Relaxed structures: P63/mmc Mg(0001) on R-3m RbSmO2(0001)

8 cells of Mg(0001) on 6 of RbSmO2(0001), with [11-20] along [1-100]; the film is strained by −1.5% and −1.5% in the plane and +0.8% along its normal. The learned potential PET-MAD placed the film on the substrate, for up to three pairs of terminations. DFT then relaxed up to 6 Å on each side of the interface, with the rest of the substrate held and the rest of the film rigid, and the same atoms of each slab alone.

The interface (Mg40O36Rb18Sm18), relaxed in r2SCAN+rVV10:
112
Lattice="-5.358 -3.0935 0 5.358 -9.2804 0 0 0 48" pbc="T T F"
Rb 1.656 -9.359 7.391
Rb -0.13 -6.265 7.391
Rb -1.916 -3.172 7.391
O 1.711 -7.261 9.201
O -0.075 -4.167 9.201
O -1.861 -1.074 9.201
O 0.042 -10.286 9.323
O -1.744 -7.192 9.323
O -3.53 -4.099 9.323
Sm 3.583 -8.242 10.274
Sm 1.797 -5.149 10.274
Sm 0.011 -2.055 10.274
Sm 1.767 -11.352 10.41
Sm -0.019 -8.259 10.41
Sm -1.805 -5.165 10.41
O 3.53 -6.21 11.447
O 1.744 -3.116 11.447
O -0.042 -0.023 11.447
O 1.807 -9.267 11.5
O 0.021 -6.173 11.5
O -1.765 -3.08 11.5
Rb 0 -10.312 13.532
Rb -1.786 -7.218 13.532
Rb 1.786 -7.218 13.532
Rb -3.572 -4.125 13.532
Rb 0 -4.125 13.532
Rb -1.786 -1.031 13.532
O 0 -8.249 15.605
O 3.572 -8.249 15.605
O -1.786 -5.156 15.605
O 1.786 -5.156 15.605
O -3.572 -2.062 15.605
O 0 -2.062 15.605
Sm 1.786 -9.28 16.784
Sm 0 -6.187 16.784
Sm 3.572 -6.187 16.784
Sm -1.786 -3.094 16.784
Sm 1.786 -3.093 16.784
Sm 0 0 16.784
O 0 -10.312 17.963
O -1.786 -7.218 17.963
O 1.786 -7.218 17.963
O -3.572 -4.125 17.963
O 0 -4.125 17.963
O -1.786 -1.031 17.963
Rb 0 -8.249 20.036
Rb 3.572 -8.249 20.036
Rb -1.786 -5.156 20.036
Rb 1.786 -5.156 20.036
Rb -3.572 -2.062 20.036
Rb 0 -2.062 20.036
O -1.741 -9.254 22.126
O 1.749 -9.301 22.051
O -3.527 -6.16 22.126
O -0.036 -6.208 22.051
O -5.312 -3.067 22.126
O -1.823 -3.114 22.051
Sm 1.792 -7.214 23.193
Sm 0.007 -4.12 23.193
Sm -1.779 -1.027 23.193
Sm -0.014 -10.319 23.374
Sm -1.8 -7.226 23.374
Sm -3.586 -4.132 23.374
O 3.51 -8.285 24.341
O 1.724 -5.191 24.341
O -0.062 -2.098 24.341
O 0.083 -8.201 24.473
O -1.702 -5.107 24.473
O -3.488 -2.014 24.473
Rb 1.915 -9.206 26.291
Rb 0.127 -6.113 26.291
Rb -1.655 -3.018 26.291
Mg 0.152 -9.25 30.139
Mg -2.526 -7.704 30.086
Mg 2.832 -7.703 30.141
Mg -2.524 -4.614 30.137
Mg -5.205 -3.064 30.076
Mg 0.156 -3.067 30.14
Mg 0.155 -6.16 30.196
Mg -2.524 -1.52 30.176
Mg 1.032 -10.781 32.782
Mg -1.646 -9.228 32.776
Mg 3.718 -9.231 32.783
Mg 1.038 -7.691 32.799
Mg -1.648 -6.141 32.788
Mg -4.325 -4.587 32.773
Mg 1.039 -4.59 32.788
Mg -1.641 -3.049 32.793
Mg 0.15 -9.244 35.378
Mg -2.529 -7.698 35.378
Mg 2.829 -7.698 35.378
Mg 0.15 -6.151 35.378
Mg -2.529 -4.604 35.378
Mg -5.208 -3.057 35.378
Mg 0.15 -3.057 35.378
Mg -2.529 -1.511 35.378
Mg 1.043 -10.795 37.991
Mg -1.636 -9.248 37.991
Mg 3.722 -9.248 37.991
Mg 1.043 -7.701 37.991
Mg -1.636 -6.154 37.991
Mg -4.315 -4.608 37.991
Mg 1.043 -4.608 37.991
Mg -1.636 -3.061 37.991
Mg 0.15 -9.244 40.627
Mg -2.529 -7.697 40.627
Mg 2.829 -7.697 40.627
Mg 0.15 -6.151 40.627
Mg -2.529 -4.604 40.627
Mg -5.208 -3.057 40.627
Mg 0.15 -3.057 40.627
Mg -2.529 -1.51 40.627

The strained slab of P63/mmc Mg(0001) alone (Mg40), relaxed in r2SCAN+rVV10:
40
Lattice="-5.358 -3.0935 0 5.358 -9.2804 0 0 0 24" pbc="T T F"
Mg 0.147 -9.242 6.754
Mg -2.53 -7.694 6.757
Mg 2.826 -7.695 6.758
Mg 0.148 -6.149 6.756
Mg -2.532 -4.601 6.753
Mg -5.21 -3.054 6.754
Mg 0.147 -3.056 6.762
Mg -2.531 -1.509 6.756
Mg 1.042 -10.793 9.39
Mg -1.637 -9.247 9.391
Mg 3.721 -9.247 9.39
Mg 1.041 -7.7 9.389
Mg -1.638 -6.152 9.391
Mg -4.318 -4.607 9.39
Mg 1.042 -4.608 9.392
Mg -1.639 -3.061 9.39
Mg 0.149 -9.245 11.998
Mg -2.53 -7.698 11.998
Mg 2.828 -7.698 11.998
Mg 0.149 -6.152 11.998
Mg -2.53 -4.605 11.998
Mg -5.21 -3.058 11.998
Mg 0.149 -3.058 11.998
Mg -2.53 -1.511 11.998
Mg 1.042 -10.796 14.611
Mg -1.637 -9.249 14.611
Mg 3.721 -9.249 14.611
Mg 1.042 -7.702 14.611
Mg -1.637 -6.155 14.611
Mg -4.316 -4.609 14.611
Mg 1.042 -4.609 14.611
Mg -1.637 -3.062 14.611
Mg 0.149 -9.245 17.247
Mg -2.53 -7.698 17.247
Mg 2.828 -7.698 17.247
Mg 0.149 -6.151 17.247
Mg -2.53 -4.605 17.247
Mg -5.209 -3.058 17.247
Mg 0.149 -3.058 17.247
Mg -2.53 -1.511 17.247
